Relaxed structures from a DFT study of an interstitial O2 molecule in amorphous In-Ga-Zn oxide (In:Ga:Zn = 3:1:2)

They can include metastable forms and reference structures, such as a clean host or a free molecule. Learned potentials proposed many of the starting structures, and made any amorphous part.

A periodic cell (Ga12In36O98Zn24, net moment 2 μB), relaxed in r2SCAN:
170
Lattice="12.9662 0 0 0 12.9662 0 0 0 12.9662" pbc="T T T"
O 3.832 3.727 0.019
Ga 0.651 0.469 0.121
Zn 4.503 7.016 0.068
O 6.803 8.664 0.144
Ga 8.925 11.771 0.243
In 10.516 2.058 0.413
O 8.743 3.064 0.546
In 12.105 5.434 0.677
Zn 7.307 1.812 0.805
Zn 3.921 0.07 0.943
O 0.967 4.476 0.878
O 5.922 5.854 0.931
Zn 8.686 4.863 1.135
O 4.915 11.205 1.083
O 2.097 0.528 1.241
O 12.595 12.285 1.154
In 10.89 9.368 1.271
O 7.621 12.886 1.407
Zn 4.847 4.352 1.55
In 0.732 10.577 1.533
In 3.509 9.722 1.732
O 6.046 2.836 1.829
O 11.762 7.345 1.787
O 4.512 7.973 1.839
O 1.55 8.529 1.84
In 6.824 7.66 1.94
O 9.745 11.241 1.852
O 10.558 4.81 1.96
O 9.098 8.451 1.953
O 10.326 1.343 2.463
Ga 1.665 4.229 2.586
O 3.337 5.046 2.629
O 8.125 5.982 2.593
In 6.013 11.911 2.717
O 4.359 0.502 2.858
Zn 0.449 7.366 2.915
O 12.04 10.229 2.931
In 11.4 12.368 2.924
In 10.05 6.822 2.954
O 6.89 9.88 2.962
O 2.297 10.991 2.952
Zn 8.685 0.444 3.113
Zn 10.161 3.258 3.085
In 2.068 0.541 3.307
O 0.465 5.454 3.348
O 1.441 2.635 3.488
In 5.529 2.058 3.647
In 3.958 6.764 3.631
In 8.913 10.084 3.591
O 6.067 7.079 3.886
O 6.935 0.446 4.047
O 12.955 0.153 4.215
O 8.539 3.441 4.177
In 7.089 5.11 4.18
O 9.685 12.062 4.298
Zn 1.982 9.592 4.385
O 5.372 3.925 4.526
O 10.031 8.524 4.533
O 11.413 3.361 4.642
O 3.768 8.706 4.632
Zn 12.868 2.075 4.699
Ga 12.345 4.981 4.741
O 10.738 5.891 4.67
O 0.556 8.237 4.714
In 5.945 9.15 4.732
Zn 11.844 9.354 4.72
O 5.201 11.212 4.66
O 2.592 0.511 5.309
O 3.549 6.174 5.619
O 7.748 10.382 5.564
In 6.749 12.238 5.828
In 9.593 3.897 5.886
O 8.065 5.746 5.905
O 1.7 10.807 5.869
In 3.582 11.74 5.887
O 6.809 2.171 6.12
O 11.655 10.657 6.108
O 0.277 5.582 6.206
In 10.1 7.067 6.25
In 0.217 12.227 6.32
In 4.186 4.36 6.351
Ga 0.507 7.377 6.422
In 9.979 11.9 6.416
O 0.231 2.542 6.559
O 7.18 3.236 6.568
O 6.131 8.112 6.578
O 4.284 2.309 6.833
In 3.998 7.907 6.797
O 8.301 0.101 6.898
In 2.18 1.9 6.887
O 11.836 7.998 7.011
O 11.476 0.187 7.105
O 5.127 12.566 7.118
Ga 7.056 6.566 7.248
O 10.343 5.179 7.283
Zn 7.879 9.474 7.269
O 1.916 7.983 7.449
O 3.834 10.094 7.374
O 5.633 5.242 7.54
O 2.353 3.956 7.644
O 8.743 7.798 7.564
O 9.813 2.584 7.682
Zn 1.914 9.963 7.75
O 1.421 0.251 7.926
Zn 11.832 1.908 7.867
Zn 0.448 4.577 7.853
O 9.542 10.535 8.1
In 11.515 9.722 8.185
Ga 8.683 1.226 8.287
In 5.279 1.339 8.391
O 0.34 10.739 8.39
O 6.713 10.105 8.75
O 7.171 2.157 8.861
Ga 10.316 4.264 8.852
O 4.341 7.58 8.884
In 4.854 11.112 8.9
O 12.072 3.656 9.009
O 7.144 6.636 9.149
O 0.502 6.201 9.166
Zn 2.674 3.508 9.468
In 2.36 7.085 9.514
Zn 9.075 7.362 9.46
In 5.251 5.622 9.574
In 0.438 12.42 9.633
O 9.037 0.03 9.681
O 5.816 12.743 9.678
O 11.884 1.145 9.929
O 3.921 2.017 9.908
O 10.43 5.986 9.908
In 8.357 10.906 9.877
O 2.958 11.511 9.908
In 6.152 8.413 10.048
O 11.418 8.548 9.956
O 3.275 5.244 10.169
Ga 12.098 6.837 10.194
O 9.229 3.616 10.263
O 11.541 11.488 10.344
Ga 7.562 2.964 10.475
O 8.271 8.818 10.5
O 1.871 8.768 10.64
Ga 10.597 0.051 10.682
Zn 3.162 0.305 10.817
O 6.235 4.202 10.9
In 12.506 2.896 10.974
O 1.504 3.31 10.967
O 4.896 9.935 10.994
Ga 3.015 10.131 11.151
O 5.491 6.901 11.327
O 1.323 0.071 11.419
Zn 11.454 9.885 11.366
Zn 9.762 5.044 11.536
Zn 6.352 12.932 11.478
In 4.899 2.605 11.741
O 6.92 1.81 11.79
O 7.535 11.451 11.886
O 12.705 6.647 11.964
O 4.55 0.535 12.2
O 11.233 4.039 12.246
In 2.251 4.793 12.198
Zn 6.81 5.749 12.156
O 9.922 0.221 12.409
Zn 8.573 8.433 12.418
O 8.658 6.234 12.538
O 9.801 10.024 12.485
O 2.682 6.764 12.552
In 1.161 8.146 12.627
Zn 5.996 10.309 12.643
O 12.457 1.829 12.824
O 12.575 9.56 12.934
O 2.439 10.19 12.912

A periodic cell (Ga12In36O98Zn24, net moment 2 μB), relaxed in HSE06:
170
Lattice="12.9662 0 0 0 12.9662 0 0 0 12.9662" pbc="T T T"
Ga 0.669 0.461 0.119
Zn 4.491 7.01 0.07
O 6.805 8.664 0.172
Ga 8.93 11.767 0.238
In 10.533 2.012 0.432
O 8.79 3.024 0.669
In 12.097 5.428 0.673
Zn 7.311 1.81 0.799
O 0.959 4.493 0.892
O 5.913 5.854 0.926
Zn 3.924 0.071 0.958
Zn 8.71 4.869 1.131
O 4.917 11.195 1.098
O 12.626 12.275 1.163
O 2.1 0.54 1.259
In 10.892 9.369 1.273
O 7.618 12.872 1.403
Zn 4.834 4.349 1.538
In 0.734 10.557 1.536
In 3.503 9.712 1.714
O 6.019 2.819 1.805
O 11.75 7.341 1.785
O 1.54 8.52 1.817
O 9.746 11.246 1.85
In 6.808 7.639 1.941
O 4.501 7.973 1.851
O 10.569 4.825 1.969
O 9.111 8.454 1.952
O 10.356 1.314 2.479
Ga 1.663 4.249 2.596
O 3.342 5.046 2.649
O 8.123 5.986 2.598
In 6.005 11.904 2.727
O 4.369 0.506 2.872
Zn 0.435 7.381 2.912
O 12.038 10.227 2.922
O 2.301 10.952 2.936
In 11.424 12.354 2.926
In 10.047 6.825 2.95
O 6.895 9.887 2.983
Zn 8.705 0.382 3.091
Zn 10.145 3.249 3.074
In 2.07 0.583 3.315
O 0.476 5.471 3.366
O 1.434 2.651 3.485
In 5.553 2.053 3.626
In 3.971 6.759 3.643
In 8.912 10.072 3.585
O 6.068 7.079 3.88
O 6.942 0.435 4.042
O 0 0.154 4.215
O 8.547 3.461 4.198
In 7.1 5.117 4.189
O 9.704 12.021 4.298
Zn 1.995 9.598 4.398
O 5.408 3.9 4.535
O 10.023 8.528 4.53
O 11.412 3.38 4.635
O 3.774 8.689 4.649
Zn 12.86 2.082 4.694
Ga 12.337 5 4.736
O 10.732 5.912 4.67
O 0.554 8.251 4.715
In 5.939 9.154 4.733
Zn 11.833 9.358 4.721
O 5.2 11.212 4.663
O 2.612 0.53 5.303
O 3.575 6.162 5.623
O 7.733 10.378 5.569
In 6.758 12.232 5.819
In 9.618 3.897 5.88
O 8.047 5.757 5.91
O 1.719 10.843 5.866
In 3.599 11.765 5.887
O 6.86 2.185 6.121
O 11.669 10.66 6.116
O 0.257 5.594 6.208
In 10.086 7.071 6.248
In 0.217 12.232 6.324
In 4.195 4.354 6.359
Ga 0.495 7.385 6.417
In 9.991 11.888 6.413
O 0.233 2.529 6.552
O 7.156 3.243 6.58
O 6.114 8.117 6.57
In 3.991 7.908 6.793
O 8.315 0.072 6.891
In 2.174 1.901 6.886
O 4.274 2.316 6.851
O 11.822 8.005 6.995
O 11.473 0.186 7.078
O 5.151 12.571 7.112
Ga 7.032 6.574 7.241
O 10.316 5.18 7.278
Zn 7.876 9.48 7.274
O 1.91 7.995 7.433
O 3.839 10.112 7.367
O 2.344 3.939 7.646
O 5.616 5.25 7.553
O 8.734 7.799 7.555
O 9.801 2.577 7.671
Zn 1.915 9.981 7.732
O 1.41 0.259 7.925
Zn 11.832 1.903 7.86
Zn 0.449 4.585 7.854
O 9.565 10.526 8.11
In 11.532 9.716 8.18
Ga 8.69 1.202 8.275
In 5.253 1.338 8.394
O 0.34 10.747 8.397
Ga 10.312 4.263 8.841
O 6.721 10.124 8.77
O 7.164 2.102 8.856
O 4.324 7.595 8.874
In 4.851 11.102 8.894
O 12.058 3.658 9.008
O 7.118 6.661 9.137
O 0.494 6.223 9.158
Zn 9.054 7.354 9.447
Zn 2.677 3.526 9.482
In 2.349 7.091 9.493
In 5.232 5.645 9.572
In 0.455 12.423 9.641
O 9.049 0.003 9.67
O 5.691 12.761 9.712
O 11.885 1.149 9.926
O 3.921 2.038 9.919
O 10.428 5.995 9.899
In 8.383 10.877 9.883
O 2.959 11.483 9.913
In 6.146 8.419 10.044
O 11.44 8.561 9.951
O 9.198 3.635 10.233
O 3.265 5.273 10.159
Ga 12.094 6.845 10.194
Ga 7.537 2.976 10.431
O 11.578 11.506 10.375
O 8.264 8.81 10.507
Ga 10.605 0.049 10.676
O 1.883 8.738 10.659
Zn 3.209 0.277 10.819
O 6.215 4.205 10.867
In 12.494 2.894 10.973
O 1.466 3.369 10.956
O 4.9 9.922 10.996
Ga 3.02 10.107 11.152
O 5.485 6.915 11.32
O 1.349 0.085 11.413
Zn 11.469 9.89 11.37
Zn 9.774 5.035 11.514
Zn 6.373 12.954 11.463
In 4.901 2.606 11.738
O 6.929 1.84 11.78
O 7.54 11.454 11.874
O 12.686 6.648 11.967
Zn 6.792 5.752 12.146
O 4.568 0.556 12.225
O 11.228 4.023 12.249
In 2.239 4.795 12.208
O 9.919 0.217 12.398
Zn 8.564 8.446 12.431
O 8.647 6.19 12.532
O 9.806 10.023 12.488
O 2.666 6.749 12.581
In 1.153 8.131 12.629
Zn 6 10.309 12.647
O 12.454 1.803 12.806
O 12.575 9.548 12.944
O 2.445 10.182 12.906
O 3.834 3.743 12.954

A periodic cell (Ga12In36O98Zn24, charge -1, net moment 1 μB), relaxed in r2SCAN:
170
Lattice="12.9662 0 0 0 12.9662 0 0 0 12.9662" pbc="T T T"
O 3.879 3.685 0.015
Zn 4.519 6.987 0.042
Ga 0.71 0.479 0.098
O 6.852 8.686 0.099
Ga 8.952 11.781 0.167
In 10.551 2.054 0.359
O 8.78 3.072 0.48
In 12.129 5.424 0.646
Zn 7.336 1.826 0.773
O 0.989 4.464 0.863
O 5.934 5.839 0.915
Zn 4.007 0.174 0.956
O 4.937 11.219 1.031
Zn 8.719 4.859 1.105
O 12.66 12.279 1.118
O 2.155 0.561 1.229
In 10.919 9.386 1.238
O 7.639 12.876 1.275
In 0.777 10.562 1.498
Zn 4.886 4.307 1.561
O 11.787 7.347 1.743
In 3.551 9.724 1.691
O 4.541 7.972 1.795
O 1.573 8.507 1.812
O 9.758 11.299 1.813
O 6.131 2.84 1.865
O 10.585 4.806 1.922
In 6.844 7.691 1.896
O 9.143 8.494 1.951
O 10.378 1.328 2.401
O 8.154 6.027 2.525
Ga 1.679 4.238 2.579
O 3.345 5.062 2.577
In 6.032 11.891 2.667
O 4.441 0.569 2.878
In 10.079 6.837 2.914
Zn 0.464 7.343 2.886
O 6.905 9.863 2.917
O 12.075 10.223 2.891
O 2.338 10.966 2.921
In 11.465 12.361 2.887
Zn 8.779 0.306 2.951
Zn 10.174 3.244 3.043
In 2.144 0.6 3.296
O 0.452 5.434 3.336
O 1.455 2.651 3.49
In 3.996 6.752 3.603
In 8.932 10.075 3.577
In 5.773 2.066 3.735
O 6.098 7.1 3.842
O 7.077 0.303 3.919
O 8.512 3.473 4.026
In 7.102 5.138 4.103
O 0.024 0.161 4.167
Zn 2.008 9.565 4.344
O 9.776 12.002 4.28
O 5.386 3.993 4.468
O 10.06 8.524 4.529
O 11.372 3.332 4.628
O 10.755 5.906 4.613
O 3.794 8.69 4.599
O 5.216 11.214 4.621
Zn 12.85 2.069 4.67
Ga 12.316 4.942 4.728
O 0.576 8.219 4.681
In 5.968 9.153 4.712
Zn 11.868 9.348 4.687
O 2.529 0.451 5.319
O 7.732 10.35 5.512
O 3.575 6.158 5.591
O 1.723 10.761 5.846
In 3.597 11.703 5.85
In 6.765 12.27 5.789
O 6.591 1.796 5.924
In 9.425 3.816 5.868
O 8.049 5.665 5.878
O 11.742 10.629 6.099
O 0.272 5.559 6.174
In 10.137 7.022 6.225
In 4.247 4.342 6.305
In 0.286 12.238 6.258
O 7.667 2.376 6.406
Ga 0.53 7.351 6.383
In 10.047 11.855 6.399
O 0.238 2.543 6.524
O 6.147 8.065 6.543
O 4.245 2.3 6.782
In 4.021 7.883 6.771
In 2.175 1.906 6.873
O 11.534 0.171 7.038
O 11.864 7.954 7.006
O 8.318 12.833 6.995
O 5.107 12.52 7.092
O 10.322 5.112 7.204
Ga 7.069 6.521 7.22
Zn 7.915 9.449 7.213
O 3.856 10.05 7.347
O 1.936 7.947 7.419
O 5.676 5.182 7.537
O 8.748 7.752 7.505
O 2.367 3.967 7.628
O 9.877 2.55 7.682
Zn 1.941 9.929 7.727
Zn 11.847 1.891 7.832
Zn 0.471 4.571 7.825
O 1.435 0.247 7.913
O 9.6 10.462 8.059
Ga 8.614 1.259 8.153
In 11.577 9.692 8.164
In 5.309 1.342 8.295
O 0.397 10.697 8.42
O 6.735 10.091 8.69
Ga 10.343 4.239 8.796
O 7.151 2.17 8.87
O 4.367 7.547 8.858
In 4.879 11.107 8.852
O 12.104 3.663 8.986
O 7.169 6.627 9.125
O 0.535 6.182 9.155
Zn 2.702 3.5 9.44
Zn 9.097 7.358 9.411
In 2.394 7.052 9.493
O 9.041 0.062 9.61
In 5.288 5.604 9.558
In 0.466 12.409 9.614
O 5.817 12.752 9.631
O 10.459 5.984 9.845
In 8.377 10.941 9.776
O 11.928 1.143 9.886
O 3.955 2.008 9.854
O 11.463 8.541 9.945
O 2.99 11.497 9.88
In 6.186 8.408 10.01
O 9.255 3.629 10.227
O 3.318 5.219 10.171
Ga 12.124 6.826 10.167
O 11.546 11.494 10.292
O 8.309 8.831 10.435
Ga 7.6 2.961 10.46
Ga 10.598 0.069 10.595
O 1.914 8.739 10.615
Zn 3.21 0.291 10.777
In 12.543 2.892 10.938
O 6.275 4.206 10.897
O 1.547 3.289 10.952
O 4.928 9.925 10.954
Ga 3.048 10.113 11.116
O 5.525 6.904 11.307
Zn 11.481 9.902 11.331
O 1.37 0.061 11.397
Zn 6.392 12.941 11.418
Zn 9.794 5.052 11.487
In 4.927 2.604 11.676
O 6.947 1.81 11.768
O 7.569 11.445 11.8
O 12.723 6.639 11.939
Zn 6.84 5.751 12.148
O 4.584 0.54 12.172
O 11.264 4.037 12.201
In 2.296 4.757 12.199
O 9.961 0.228 12.34
Zn 8.606 8.441 12.344
O 8.696 6.247 12.494
O 2.7 6.737 12.529
O 9.832 10.026 12.46
In 1.185 8.129 12.599
Zn 6.033 10.328 12.591
O 12.504 1.83 12.794
O 12.606 9.561 12.896
O 2.467 10.161 12.876

A periodic cell (Ga12In36O98Zn24, charge -1, net moment 1 μB), relaxed in HSE06:
170
Lattice="12.9662 0 0 0 12.9662 0 0 0 12.9662" pbc="T T T"
Zn 4.508 6.977 0.048
Ga 0.733 0.471 0.094
O 6.856 8.685 0.129
Ga 8.953 11.783 0.157
In 10.569 2.01 0.373
O 8.826 3.038 0.577
In 12.119 5.42 0.641
Zn 7.344 1.825 0.764
O 0.979 4.483 0.879
O 5.93 5.839 0.912
Zn 4.004 0.172 0.976
O 4.939 11.204 1.047
Zn 8.742 4.866 1.106
O 12.693 12.269 1.125
In 10.921 9.393 1.241
O 7.635 12.864 1.248
O 2.155 0.577 1.253
In 0.78 10.541 1.501
Zn 4.875 4.306 1.555
O 11.773 7.344 1.74
In 3.543 9.707 1.67
O 6.115 2.828 1.847
O 4.533 7.969 1.81
O 1.559 8.494 1.787
O 9.756 11.316 1.808
O 10.596 4.82 1.933
In 6.824 7.674 1.903
O 9.16 8.505 1.956
O 10.405 1.301 2.411
O 8.152 6.036 2.533
Ga 1.673 4.264 2.592
O 3.348 5.065 2.601
In 6.022 11.876 2.675
Zn 8.8 0.235 2.914
O 4.451 0.573 2.894
In 10.077 6.843 2.911
Zn 0.447 7.359 2.886
O 6.91 9.859 2.938
O 12.073 10.224 2.882
O 2.345 10.918 2.903
In 11.492 12.352 2.889
Zn 10.165 3.234 3.038
In 2.148 0.656 3.307
O 0.458 5.453 3.357
O 1.446 2.674 3.492
In 4.008 6.744 3.622
In 8.93 10.062 3.578
In 5.796 2.058 3.71
O 6.098 7.097 3.843
O 7.089 0.273 3.894
O 8.519 3.491 4.041
In 7.108 5.141 4.108
O 0.038 0.165 4.173
O 9.801 11.956 4.278
Zn 2.025 9.572 4.361
O 5.411 3.974 4.47
O 10.055 8.531 4.532
O 11.367 3.351 4.627
O 10.749 5.932 4.615
O 3.802 8.671 4.619
O 5.215 11.214 4.627
Zn 12.837 2.077 4.672
Ga 12.301 4.96 4.724
O 0.575 8.236 4.685
In 5.962 9.156 4.716
Zn 11.859 9.356 4.689
O 2.568 0.484 5.311
O 7.719 10.347 5.519
O 3.606 6.143 5.604
O 1.749 10.805 5.841
In 6.781 12.268 5.773
O 6.615 1.779 5.864
In 9.419 3.819 5.869
O 8.026 5.659 5.885
In 3.619 11.738 5.855
O 11.758 10.633 6.109
O 0.247 5.574 6.177
In 10.133 7.028 6.228
In 4.27 4.331 6.307
In 0.285 12.243 6.267
O 7.622 2.389 6.392
Ga 0.519 7.36 6.38
In 10.062 11.847 6.393
O 0.24 2.533 6.523
O 6.135 8.069 6.539
O 4.239 2.307 6.809
In 4.016 7.884 6.766
In 2.17 1.912 6.874
O 11.53 0.173 7.014
O 11.853 7.966 6.996
O 8.343 12.842 6.956
O 5.146 12.522 7.095
O 10.29 5.115 7.2
Ga 7.049 6.525 7.213
Zn 7.91 9.453 7.219
O 3.866 10.067 7.336
O 1.932 7.961 7.402
O 8.739 7.748 7.493
O 2.357 3.951 7.632
O 5.668 5.182 7.554
O 9.859 2.548 7.67
Zn 1.947 9.949 7.707
Zn 11.843 1.888 7.827
Zn 0.47 4.574 7.823
O 1.432 0.252 7.907
Ga 8.624 1.235 8.145
O 9.619 10.456 8.064
In 11.596 9.693 8.162
In 5.276 1.342 8.31
O 0.399 10.709 8.42
O 6.746 10.112 8.717
Ga 10.336 4.24 8.786
O 4.352 7.561 8.848
In 4.876 11.093 8.846
O 7.144 2.099 8.87
O 12.087 3.663 8.986
O 0.524 6.204 9.143
O 7.142 6.651 9.113
Zn 9.075 7.344 9.397
Zn 2.701 3.523 9.455
In 2.381 7.058 9.47
O 9.056 0.023 9.593
In 5.266 5.628 9.558
In 0.497 12.41 9.624
O 5.634 12.776 9.694
O 10.457 5.992 9.841
In 8.416 10.897 9.792
O 11.935 1.143 9.88
O 3.951 2.042 9.871
O 11.483 8.553 9.94
O 2.979 11.456 9.878
In 6.181 8.412 10.008
O 9.22 3.648 10.195
O 3.306 5.254 10.163
Ga 12.12 6.833 10.166
O 11.586 11.507 10.315
Ga 7.571 2.974 10.417
O 8.305 8.815 10.445
Ga 10.611 0.062 10.583
O 1.92 8.705 10.634
Zn 3.281 0.251 10.774
In 12.531 2.888 10.935
O 1.506 3.353 10.945
O 6.253 4.211 10.866
O 4.929 9.909 10.956
Ga 3.049 10.084 11.114
O 5.52 6.917 11.302
Zn 11.497 9.905 11.336
O 1.408 0.076 11.392
Zn 6.412 12.962 11.41
Zn 9.804 5.038 11.47
In 4.925 2.607 11.68
O 6.952 1.84 11.755
O 7.573 11.444 11.778
O 12.704 6.639 11.942
Zn 6.825 5.753 12.139
O 4.604 0.565 12.208
O 11.261 4.02 12.204
In 2.281 4.762 12.211
O 9.96 0.225 12.321
Zn 8.6 8.448 12.361
O 8.687 6.206 12.491
O 9.836 10.028 12.463
O 2.684 6.723 12.563
In 1.175 8.113 12.602
Zn 6.037 10.324 12.593
O 12.503 1.802 12.774
O 12.605 9.55 12.907
O 2.472 10.151 12.869
O 3.88 3.708 12.957

A periodic cell (Ga12In36O98Zn24, charge -2), relaxed in r2SCAN:
170
Lattice="12.9662 0 0 0 12.9662 0 0 0 12.9662" pbc="T T T"
O 3.912 3.663 0.02
Zn 4.505 6.971 0.034
Ga 0.729 0.491 0.124
O 6.854 8.721 0.106
Ga 8.942 11.792 0.122
In 10.564 2.058 0.368
O 8.79 3.068 0.499
In 12.122 5.428 0.661
Zn 7.329 1.839 0.767
O 0.999 4.485 0.866
O 5.916 5.831 0.919
Zn 4.063 0.254 0.973
O 4.939 11.237 1.01
Zn 8.73 4.869 1.099
O 2.192 0.597 1.234
O 12.69 12.294 1.153
O 7.605 12.879 1.201
In 10.904 9.396 1.258
In 0.768 10.55 1.51
Zn 4.909 4.265 1.597
In 3.561 9.743 1.674
O 11.769 7.353 1.751
O 4.52 7.974 1.772
O 1.559 8.487 1.806
O 9.721 11.372 1.831
O 6.149 2.811 1.922
O 10.581 4.803 1.937
In 6.836 7.718 1.888
O 9.136 8.538 2.008
O 10.385 1.329 2.405
O 8.15 6.058 2.505
Ga 1.676 4.244 2.591
O 3.346 5.063 2.566
In 6.012 11.895 2.672
Zn 8.807 0.221 2.855
O 4.486 0.587 2.897
In 10.066 6.855 2.927
Zn 0.443 7.334 2.897
O 6.874 9.865 2.928
O 12.06 10.224 2.903
O 2.339 10.948 2.919
In 11.469 12.365 2.91
Zn 10.12 3.24 3.06
In 2.191 0.63 3.301
O 0.443 5.421 3.356
O 1.442 2.653 3.492
In 3.981 6.765 3.588
In 8.907 10.081 3.617
O 6.08 7.118 3.824
O 7.156 0.228 3.883
In 5.971 2.059 3.854
O 8.431 3.494 3.99
In 7.077 5.177 4.075
O 0.017 0.159 4.178
Zn 1.992 9.554 4.343
O 9.793 11.971 4.324
O 5.402 3.985 4.472
O 11.329 3.322 4.632
O 10.784 5.945 4.604
O 10.042 8.528 4.57
O 3.78 8.694 4.597
Zn 12.813 2.062 4.657
Ga 12.289 4.917 4.746
O 0.551 8.214 4.688
In 5.951 9.174 4.734
Zn 11.843 9.35 4.709
O 5.21 11.237 4.653
O 2.498 0.421 5.32
O 7.711 10.355 5.523
O 3.55 6.147 5.566
O 1.684 10.745 5.845
In 6.755 12.335 5.81
In 9.295 3.729 5.908
O 8.007 5.617 5.878
In 3.565 11.679 5.857
O 6.62 1.671 6.058
O 11.723 10.614 6.135
O 8.056 1.94 6.228
O 0.248 5.548 6.192
In 10.145 6.992 6.243
In 4.233 4.328 6.273
In 0.246 12.233 6.257
Ga 0.51 7.342 6.39
In 9.993 11.828 6.434
O 0.226 2.519 6.507
O 6.115 8.028 6.521
O 4.197 2.292 6.721
In 4.002 7.856 6.779
In 2.157 1.892 6.865
O 11.479 0.163 7.034
O 11.857 7.938 7.052
O 5.03 12.512 7.13
O 10.275 5.077 7.174
Ga 7.048 6.501 7.209
Zn 7.945 9.432 7.214
O 8.182 12.566 7.308
O 1.924 7.917 7.422
O 3.821 10.032 7.355
O 5.632 5.179 7.526
O 8.73 7.722 7.487
O 2.355 3.954 7.646
O 9.964 2.558 7.724
Zn 1.908 9.893 7.714
Zn 11.872 1.875 7.845
O 1.394 0.241 7.907
Zn 0.494 4.598 7.861
Ga 8.613 1.311 8.035
O 9.581 10.457 8.098
In 5.411 1.374 8.164
In 11.555 9.696 8.2
O 0.395 10.68 8.447
O 6.67 10.036 8.617
O 7.179 2.272 8.79
Ga 10.368 4.237 8.784
In 4.862 11.125 8.843
O 4.357 7.534 8.869
O 12.14 3.695 9.012
O 7.156 6.595 9.103
O 0.562 6.184 9.212
Zn 2.742 3.459 9.434
Zn 9.075 7.359 9.413
In 8.101 11.361 9.476
O 6.123 12.662 9.544
O 9.094 0.282 9.621
In 5.297 5.602 9.554
In 2.416 7.047 9.553
In 0.476 12.399 9.627
O 4.04 1.955 9.791
O 10.471 6 9.823
O 11.991 1.158 9.889
O 3.033 11.55 9.902
In 6.215 8.414 10.013
O 11.49 8.56 9.982
O 9.278 3.652 10.227
O 3.342 5.174 10.185
Ga 12.125 6.84 10.183
O 11.564 11.523 10.303
Ga 7.633 2.957 10.422
O 8.279 8.803 10.404
Ga 10.629 0.105 10.592
O 1.918 8.774 10.611
Zn 3.178 0.352 10.789
In 12.578 2.907 10.948
O 6.304 4.213 10.884
O 4.931 9.94 10.946
O 1.609 3.22 10.971
Ga 3.06 10.137 11.121
O 5.528 6.907 11.309
Zn 11.433 9.936 11.342
O 1.374 0.042 11.423
Zn 6.368 12.962 11.43
Zn 9.809 5.069 11.475
In 4.956 2.637 11.627
O 6.96 1.827 11.741
O 7.579 11.471 11.736
O 12.705 6.653 11.962
O 4.589 0.567 12.15
O 11.28 4.045 12.202
In 2.323 4.732 12.209
Zn 6.846 5.758 12.155
O 9.996 0.234 12.342
Zn 8.577 8.508 12.272
O 2.691 6.74 12.448
O 8.7 6.232 12.502
O 9.827 10.043 12.508
In 1.173 8.143 12.592
Zn 6.061 10.37 12.562
O 12.526 1.844 12.809
O 12.59 9.577 12.906
O 2.458 10.163 12.875
